Relaxed structures from a DFT study of F on O's site in amorphous In-Zn oxide (In:Zn = 1:5)

They can include metastable forms and reference structures, such as a clean host or a free molecule. Learned potentials proposed many of the starting structures, and made any amorphous part.

A periodic cell (FIn12O77Zn60, charge -1), relaxed in HSE06:
150
Lattice="12.1805 0 0 0 12.1805 0 0 0 12.1805" pbc="T T T"
O 4.828 10.465 0.31
Zn 1.2 11.945 0.32
O 9.573 1.3 0.351
O 0.905 1.717 0.78
Zn 5.089 2.647 0.762
O 8.634 7.162 0.929
Zn 8.977 9.108 0.852
Zn 6.531 10.811 1.055
Zn 7.847 0.979 1.225
In 1.236 4.101 1.223
O 4.333 0.918 1.322
O 1.055 6.2 1.271
Zn 2.953 6.612 1.294
Zn 10.562 6.91 1.274
O 11.175 3.878 1.357
Zn 7.689 4.478 1.409
O 11.044 8.923 1.438
In 11.108 1.768 1.485
O 6.886 2.632 1.554
O 3.342 3.502 1.558
O 6.06 5.653 1.583
O 4.019 8.207 1.625
Zn 0.911 8.991 1.702
O 1.767 10.776 1.731
Zn 3.632 10.16 1.795
O 7.344 9.283 1.921
Zn 2.709 1.701 2.083
Zn 7.008 7.324 2.101
Zn 4.65 4.661 2.616
O 9.51 11.448 2.709
O 6.806 12.025 2.675
O 10.716 6.288 3.113
Zn 10.777 10.03 3.107
Zn 4.992 0.241 3.187
Zn 10.41 4.309 3.246
O 3.333 5.904 3.204
O 8.438 4.307 3.252
Zn 0.506 6.281 3.282
O 1.562 8.101 3.348
O 1.033 4.212 3.389
O 10.978 1.865 3.497
Zn 7.208 2.66 3.471
Zn 3.604 7.8 3.531
In 7.886 10.419 3.637
O 3.897 10.796 3.638
O 1.917 1.066 3.696
Zn 1.862 11.248 3.67
O 5.683 3.829 4.031
O 7.321 7.022 3.996
Zn 9.62 0.606 4.126
Zn 9.285 7.066 4.182
O 9.445 9.037 4.232
O 0.156 10.363 4.184
In 0.512 2.549 4.546
Zn 7.067 5.163 4.524
Zn 2.418 5.022 4.712
O 8.101 1.691 4.871
O 4.803 1.062 4.963
O 10.971 3.929 5.238
O 4.396 8.138 5.209
O 6.658 9.938 5.202
O 0.695 6.374 5.34
In 0.871 8.528 5.271
Zn 4.683 10.112 5.303
Zn 4.599 3.223 5.484
Zn 6.323 7.762 5.513
O 2.625 3.008 5.634
O 9.953 11.734 5.686
In 2.818 0.885 5.818
O 2.05 11.089 5.879
Zn 6.494 1.146 5.976
In 12.014 11.412 6.032
In 9.265 3.114 6.139
Zn 9.735 8.915 6.127
O 0.571 1.234 6.159
O 9.585 6.84 6.216
O 3.549 5.293 6.322
O 6.615 5.643 6.358
In 11.42 5.531 6.57
O 11.615 9.209 6.575
Zn 3.515 7.184 6.676
O 5.711 2.721 7.058
O 1.999 8.326 7.073
Zn 7.16 10.116 7.107
Zn 7.231 3.868 7.326
Zn 2.463 4.033 7.414
O 6.808 8.168 7.406
O 4.619 10.126 7.403
O 7.086 12.114 7.353
Zn 2.672 10.165 7.486
In 9.282 12.154 7.617
O 10.151 1.977 7.694
O 0.583 4.012 7.704
O 3.603 0.745 7.815
Zn 12.133 2.12 7.795
In 8.091 6.523 7.754
O 9.06 9.874 7.785
Zn 5.089 5.232 7.888
O 11.33 11.587 8.046
Zn 5.263 11.739 8.279
Zn 10.943 9.735 8.354
O 10.799 5.694 8.512
O 4.343 6.928 8.458
Zn 0.939 8.073 8.646
Zn 4.735 2.198 8.704
O 3.775 3.883 8.882
O 6.894 5.054 8.866
In 5.436 8.616 9.008
O 1.619 10.532 9.063
Zn 2.503 0.271 9.296
O 0.866 1.359 9.388
O 6.675 10.244 9.443
Zn 0.106 4.739 9.489
F 7.729 2.479 9.612
O 8.63 7.425 9.615
O 9.08 0.247 9.704
Zn 9.707 2.133 9.668
O 1.303 6.475 9.707
O 11.586 8.622 9.69
Zn 8.402 9.397 9.732
Zn 0.057 11.748 9.688
Zn 10.505 7.005 9.867
O 5.29 0.706 9.959
Zn 3.176 6.929 10.007
Zn 7.152 0.033 10.139
O 3.798 8.779 10.364
O 11.035 3.267 10.452
Zn 6.984 4.022 10.499
Zn 3.339 4.186 10.782
Zn 2.317 9.911 10.812
Zn 0.555 2.341 10.983
O 6.141 7.39 11.128
O 2.629 11.886 11.159
O 1.472 4.006 11.269
Zn 7.989 6.708 11.329
O 9.472 9.802 11.322
O 5.258 3.8 11.386
O 11.736 11.489 11.512
Zn 9.598 11.786 11.54
O 11.013 6.285 11.626
Zn 0.75 6.825 11.576
Zn 11.476 9.494 11.567
Zn 4.472 0.023 11.675
O 8.315 4.729 11.747
O 3.487 6.004 11.689
Zn 10.275 4.426 11.826
Zn 5.391 5.76 11.941
O 1.152 8.755 11.925
Zn 4.898 8.576 12.022
O 7.48 11.885 11.999

A periodic cell (In12O78Zn60), relaxed in r2SCAN:
150
Lattice="12.1805 0 0 0 12.1805 0 0 0 12.1805" pbc="T T T"
O 4.851 10.46 0.292
Zn 1.225 11.947 0.286
O 9.539 1.352 0.361
O 0.906 1.711 0.778
Zn 5.042 2.657 0.752
Zn 8.975 9.121 0.88
O 8.65 7.176 0.995
Zn 6.587 10.841 0.959
Zn 7.829 1.027 1.237
In 1.246 4.115 1.222
O 4.306 0.909 1.291
O 11.188 3.857 1.327
O 1.054 6.237 1.263
Zn 2.959 6.609 1.3
Zn 10.602 6.932 1.252
O 11.061 8.943 1.39
In 11.105 1.73 1.515
Zn 7.711 4.456 1.462
O 6.816 2.658 1.59
O 3.371 3.515 1.603
O 6.089 5.654 1.627
O 4.04 8.197 1.625
Zn 0.946 9.005 1.678
O 1.803 10.792 1.705
Zn 3.667 10.166 1.786
O 7.301 9.295 1.917
Zn 2.693 1.699 2.072
Zn 7.014 7.32 2.154
O 9.517 11.476 2.626
O 6.808 12.06 2.648
Zn 4.689 4.674 2.685
Zn 10.794 10.051 3.045
Zn 4.976 0.271 3.142
O 10.771 6.331 3.085
Zn 10.494 4.364 3.159
O 3.344 5.913 3.233
O 8.532 4.174 3.266
Zn 0.56 6.332 3.288
O 1.591 8.142 3.338
O 1.02 4.253 3.355
Zn 7.102 2.598 3.492
Zn 3.625 7.82 3.529
O 10.926 1.888 3.552
In 7.878 10.461 3.62
O 3.911 10.82 3.622
Zn 1.855 11.251 3.645
O 1.898 1.074 3.688
Zn 9.599 0.56 4.091
O 5.757 3.93 4.146
O 7.365 6.907 4.077
O 0.137 10.395 4.142
Zn 9.358 7.103 4.156
O 9.434 9.074 4.159
In 0.533 2.594 4.534
Zn 7.298 5.063 4.618
Zn 2.429 5.057 4.744
O 4.781 1.133 4.906
O 8.024 1.673 4.913
O 11.046 4.043 5.177
O 4.42 8.144 5.204
O 6.685 9.923 5.219
In 0.965 8.597 5.294
Zn 4.665 10.177 5.294
O 0.831 6.381 5.352
Zn 6.369 7.908 5.388
Zn 4.582 3.341 5.545
O 2.563 3.074 5.611
O 9.911 11.713 5.657
In 2.797 0.897 5.79
In 9.392 3.006 5.783
O 2.021 11.066 5.852
Zn 6.354 1.047 6.044
In 12.004 11.438 6.01
O 9.736 6.949 6.123
Zn 9.753 9.01 6.062
O 0.529 1.278 6.165
O 8.084 4.542 6.392
O 3.734 5.222 6.373
In 11.459 5.623 6.554
O 11.645 9.252 6.567
Zn 3.59 7.166 6.696
O 5.645 2.682 7.088
O 2.084 8.339 7.091
Zn 7.077 9.959 7.176
O 6.856 7.769 7.276
O 4.676 10.222 7.261
Zn 2.397 4.031 7.402
O 7.078 12.087 7.384
O 10.027 2.094 7.548
Zn 2.768 10.207 7.487
In 9.216 12.165 7.601
O 0.511 4.099 7.717
O 3.457 0.709 7.784
Zn 12.057 2.166 7.782
Zn 7.229 3.472 7.825
In 8.394 6.343 7.763
O 9.023 9.863 7.756
O 11.281 11.624 8.019
Zn 4.951 5.036 8.135
Zn 10.904 9.751 8.329
O 10.504 5.688 8.443
O 4.26 6.794 8.519
Zn 5.414 11.482 8.527
Zn 4.591 2.056 8.658
Zn 0.99 8.309 8.701
O 6.785 5.168 8.816
O 3.634 3.749 8.919
O 1.563 10.419 9.036
In 5.698 8.118 9.16
Zn 2.399 0.248 9.264
O 6.626 9.956 9.259
O 0.77 1.369 9.368
O 7.719 2.594 9.487
Zn 0.036 4.8 9.506
Zn 9.66 2.304 9.577
O 9.16 0.353 9.695
O 1.173 6.532 9.67
O 8.593 7.453 9.661
O 11.515 8.667 9.709
Zn 12.125 11.766 9.689
Zn 8.427 9.459 9.76
O 5.278 0.673 9.927
Zn 10.498 7.03 9.867
Zn 3.047 6.957 10.034
Zn 7.246 0.77 10.174
O 3.851 8.727 10.342
O 11.043 3.35 10.392
Zn 6.995 4.04 10.52
Zn 3.316 4.164 10.817
Zn 2.391 9.896 10.792
Zn 0.529 2.356 10.974
O 2.639 11.871 11.103
O 6.164 7.333 11.173
O 1.454 4.013 11.28
O 5.243 3.81 11.378
Zn 8.052 6.709 11.387
O 9.417 9.887 11.365
O 11.723 11.525 11.526
Zn 9.552 11.857 11.521
Zn 4.496 0.013 11.65
O 10.994 6.279 11.61
Zn 0.726 6.861 11.581
Zn 11.465 9.539 11.569
O 3.474 5.998 11.687
Zn 10.258 4.411 11.84
O 8.309 4.741 11.794
O 1.165 8.78 11.897
O 7.362 12.067 11.903
Zn 5.373 5.726 12.004
Zn 4.882 8.567 12.021
